Relaxed crystal structures

CeRu3Si2 (P6/mmm), no spin, relaxed in r2SCAN:
{"group": "P6/mmm", "cell": {"a": 5.61, "c": 3.553}, "sites": [["Ce", "1a", 0, 0, 0], ["Si", "2c", "1/3", "2/3", 0], ["Ru", "3g", 0.5, 0, 0.5]]}

CeRu3Si2 (P6/mmm), relaxed in PBE:
{"group": "P6/mmm", "cell": {"a": 5.603, "c": 3.617}, "sites": [["Ce", "1a", 0, 0, 0], ["Si", "2c", "1/3", "2/3", 0], ["Ru", "3g", 0.5, 0, 0.5]]}

CeTi4Ru5 (P4/m), relaxed in r2SCAN:
{"group": "P4/m", "cell": {"a": 7.044, "c": 3.126}, "sites": [["Ce", "1a", 0, 0, 0], ["Ti", "4j", 0.4126, 0.2041, 0], ["Ru", "4k", 0.1083, 0.3157, 0.5], ["Ru", "1d", 0.5, 0.5, 0.5]]}

CeMg5Ru4 (P4/m), relaxed in r2SCAN:
{"group": "P4/m", "cell": {"a": 7.109, "c": 3.3}, "sites": [["Ce", "1a", 0, 0, 0], ["Mg", "4j", 0.407, 0.1729, 0], ["Ru", "4k", 0.117, 0.292, 0.5], ["Mg", "1d", 0.5, 0.5, 0.5]]}

CeRu6B3 (P-6), relaxed in r2SCAN:
{"group": "P-6", "cell": {"a": 7.213, "c": 2.901}, "sites": [["Ce", "1a", 0, 0, 0], ["Ru", "3k", 0.4232, 0.1344, 0.5], ["Ru", "3k", 0.2853, 0.4437, 0.5], ["B", "3j", 0.4539, 0.3706, 0]]}

CeRu3Si2 (Cccm), relaxed in r2SCAN:
{"group": "Cccm", "cell": {"a": 5.619, "b": 9.756, "c": 7.034}, "sites": [["Ce", "4c", 0, 0, 0], ["Ru", "4b", 0, 0.5, 0.25], ["Ru", "8k", 0.25, 0.25, 0.2199], ["Si", "8l", 0.9552, 0.3282, 0]]}

CeRu2Al5 (Immm), relaxed in PBE:
{"group": "Immm", "cell": {"a": 7.645, "b": 9.444, "c": 3.92}, "sites": [["Ce", "2a", 0, 0, 0], ["Ru", "4h", 0, 0.2401, 0.5], ["Al", "2b", 0, 0.5, 0.5], ["Al", "8n", 0.1845, 0.3432, 0]]}

CeRu2Zn5 (Immm), relaxed in r2SCAN:
{"group": "Immm", "cell": {"a": 7.718, "b": 8.704, "c": 3.938}, "sites": [["Ce", "2a", 0, 0, 0], ["Ru", "4h", 0, 0.211, 0.5], ["Zn", "2b", 0, 0.5, 0.5], ["Zn", "8n", 0.1754, 0.34, 0]]}

CeNb4Ru5 (P4/m), relaxed in PBE:
{"group": "P4/m", "cell": {"a": 7.396, "c": 3.08}, "sites": [["Ce", "1a", 0, 0, 0], ["Nb", "4j", 0.3937, 0.2031, 0], ["Ru", "4k", 0.1138, 0.3301, 0.5], ["Ru", "1d", 0.5, 0.5, 0.5]]}

CeNb4Ru5 (P4/m), relaxed in r2SCAN:
{"group": "P4/m", "cell": {"a": 7.381, "c": 3.065}, "sites": [["Ce", "1a", 0, 0, 0], ["Nb", "4j", 0.3909, 0.2037, 0], ["Ru", "4k", 0.1169, 0.3345, 0.5], ["Ru", "1d", 0.5, 0.5, 0.5]]}

CeNb5Ru4 (P4/m), relaxed in r2SCAN:
{"group": "P4/m", "cell": {"a": 7.25, "c": 3.222}, "sites": [["Ce", "1a", 0, 0, 0], ["Nb", "4j", 0.4096, 0.2024, 0], ["Ru", "4k", 0.1036, 0.3118, 0.5], ["Nb", "1d", 0.5, 0.5, 0.5]]}

ZrNb5Ru4 (P2/m), no spin, relaxed in r2SCAN:
{"group": "P2/m", "cell": {"a": 9.058, "b": 3.2, "c": 11.568, "beta": 101.38}, "sites": [["Zr", "2m", 0.1521, 0, 0.1016], ["Nb", "2m", 0.4515, 0, 0.3012], ["Nb", "2m", 0.7499, 0, 0.4997], ["Nb", "2m", 0.0517, 0, 0.6991], ["Nb", "2m", 0.3511, 0, 0.8988], ["Nb", "2n", 0.3005, 0.5, 0.6994], ["Ru", "2n", 0.1011, 0.5, 0.8978], ["Ru", "2n", 0.4017, 0.5, 0.0987], ["Ru", "2n", 0.7986, 0.5, 0.6953], ["Ru", "1f", 0, 0.5, 0.5], ["Ru", "1h", 0.5, 0.5, 0.5]]}

CeNb6Ru3 (C2/m), relaxed in r2SCAN:
{"group": "C2/m", "cell": {"a": 19.549, "b": 3.206, "c": 12.833, "beta": 119.68}, "sites": [["Ce", "4i", 0.0005, 0, 0.1076], ["Nb", "4i", 0.0025, 0, 0.371], ["Nb", "4i", 0.2025, 0, 0.0282], ["Nb", "4i", 0.2051, 0, 0.2798], ["Nb", "4i", 0.1886, 0, 0.7695], ["Nb", "4i", 0.195, 0, 0.5173], ["Ru", "4i", 0.6252, 0, 0.0958], ["Ru", "4i", 0.6035, 0, 0.8296], ["Ru", "4i", 0.6074, 0, 0.3285], ["Nb", "4i", 0.5977, 0, 0.5725]]}
